Relaxed structures: Im-3m Li(110) on Fm-3m Fe3Al(110)

8 cells of Li(110) on 3 of Fe3Al(110), with [001] along [1-1-2]; the film is strained by +1.4% and +1.4% in the plane and −1.1% along its normal. The learned potential PET-MAD placed the film on the substrate, for up to three pairs of terminations. DFT then relaxed up to 6 Å on each side of the interface, with the rest of the substrate held and the rest of the film rigid, and the same atoms of each slab alone.

The interface (Al18Fe54Li40), relaxed in r2SCAN+rVV10:
112
Lattice="4.0691 5.7546 0 -8.1382 5.7546 0 0 0 35.84" pbc="T T F"
Fe 0 1.439 6.836
Fe -2.035 2.877 6.836
Fe 2.035 2.877 6.836
Fe -4.069 4.316 6.836
Fe 0 4.316 6.836
Al -6.104 5.755 6.836
Al -2.035 5.755 6.836
Al 2.035 5.755 6.836
Fe -4.069 7.193 6.836
Fe 0 7.193 6.836
Fe -2.035 8.632 6.836
Fe -4.069 10.07 6.836
Fe 0 0 8.871
Fe -2.035 1.439 8.871
Al -4.069 2.877 8.871
Al 0 2.877 8.871
Fe -6.104 4.316 8.871
Fe -2.035 4.316 8.871
Fe 2.035 4.316 8.871
Fe -4.069 5.755 8.871
Fe 0 5.755 8.871
Fe -6.104 7.193 8.871
Fe -2.035 7.193 8.871
Al -4.069 8.632 8.871
Fe 0 1.439 10.905
Fe -2.035 2.877 10.905
Fe 2.035 2.877 10.905
Fe -4.069 4.316 10.905
Fe 0 4.316 10.905
Al -6.104 5.755 10.905
Al -2.035 5.755 10.905
Al 2.035 5.755 10.905
Fe -4.069 7.193 10.905
Fe 0 7.193 10.905
Fe -2.035 8.632 10.905
Fe -4.069 10.07 10.905
Al -4.075 2.884 12.938
Al 0 2.865 12.942
Fe -4.063 5.743 12.949
Fe -0.004 5.758 12.943
Fe 4.061 5.756 12.943
Al -4.072 8.636 12.939
Fe -2.042 1.446 12.974
Fe -6.107 4.32 12.98
Fe -2.03 4.303 12.971
Fe 2.027 4.31 12.968
Fe -6.101 7.183 12.981
Fe -2.039 7.198 12.964
Fe -4.073 7.196 14.95
Fe 0.003 1.438 14.977
Fe -2.028 2.873 15.049
Fe 2.033 2.877 15.041
Fe -4.071 4.282 14.999
Fe -0.001 4.305 14.951
Al 2.033 5.743 15.029
Al -2.037 5.76 15.018
Fe 0.005 7.222 14.96
Fe -2.041 8.617 15.035
Fe -4.066 10.07 14.954
Al -6.099 5.758 15.066
Fe 0.015 5.765 16.846
Fe -4.117 5.767 16.889
Fe -4.04 11.483 16.909
Al -0.046 2.899 17.004
Al -4.058 8.645 16.971
Al 0.031 8.589 17.082
Fe -2.011 10.023 17.141
Fe 2.017 4.309 17.166
Fe -2.045 4.392 17.154
Fe -2.058 7.125 17.173
Fe 2.067 7.12 17.151
Fe -6.116 7.226 17.207
Li -0.275 5.448 19.329
Li -3.348 5.521 19.357
Li 2.825 5.539 19.378
Li -6.388 5.556 19.396
Li 0.724 2.543 19.508
Li -2.33 2.685 19.451
Li -4.473 8.271 19.508
Li -1.404 8.388 19.481
Li -0.271 1.106 22.034
Li -4.31 4.015 22.003
Li -1.259 3.996 22
Li 1.798 3.993 21.976
Li -2.324 6.848 21.993
Li -5.379 6.864 22.031
Li 0.749 6.869 21.985
Li -3.288 9.734 21.998
Li -2.275 2.526 24.504
Li 0.776 2.526 24.504
Li -6.344 5.404 24.504
Li -3.293 5.404 24.504
Li -0.241 5.404 24.504
Li 2.811 5.404 24.504
Li -4.31 8.281 24.504
Li -1.258 8.281 24.504
Li -0.236 1.09 26.902
Li -4.305 3.967 26.902
Li -1.253 3.967 26.902
Li 1.799 3.967 26.902
Li -5.322 6.845 26.902
Li -2.27 6.845 26.902
Li 0.781 6.845 26.902
Li -3.288 9.722 26.902
Li -2.284 2.542 29.248
Li 0.768 2.542 29.248
Li -6.353 5.419 29.248
Li -3.301 5.419 29.248
Li -0.249 5.419 29.248
Li 2.803 5.419 29.248
Li -4.318 8.296 29.248
Li -1.266 8.296 29.248

The strained slab of Im-3m Li(110) alone (Li40), relaxed in r2SCAN+rVV10:
40
Lattice="4.0691 5.7546 0 -8.1382 5.7546 0 0 0 23.04" pbc="T T F"
Li -2.275 2.463 6.779
Li 0.777 2.463 6.779
Li -6.344 5.341 6.779
Li -3.292 5.341 6.779
Li -0.24 5.341 6.779
Li 2.812 5.341 6.779
Li -4.309 8.218 6.779
Li -1.257 8.218 6.779
Li -0.228 1.013 9.123
Li -4.297 3.89 9.123
Li -1.246 3.89 9.123
Li 1.806 3.89 9.123
Li -5.315 6.767 9.123
Li -2.263 6.767 9.123
Li 0.789 6.767 9.123
Li -3.28 9.645 9.123
Li -2.265 2.447 11.517
Li 0.786 2.447 11.517
Li -6.335 5.324 11.517
Li -3.283 5.324 11.517
Li -0.231 5.324 11.517
Li 2.821 5.324 11.517
Li -4.3 8.201 11.517
Li -1.248 8.201 11.517
Li -0.226 1.01 13.915
Li -4.295 3.888 13.915
Li -1.243 3.888 13.915
Li 1.809 3.888 13.915
Li -5.312 6.765 13.915
Li -2.26 6.765 13.915
Li 0.791 6.765 13.915
Li -3.278 9.642 13.915
Li -2.274 2.462 16.261
Li 0.778 2.462 16.261
Li -6.343 5.339 16.261
Li -3.291 5.339 16.261
Li -0.239 5.339 16.261
Li 2.813 5.339 16.261
Li -4.308 8.217 16.261
Li -1.256 8.217 16.261
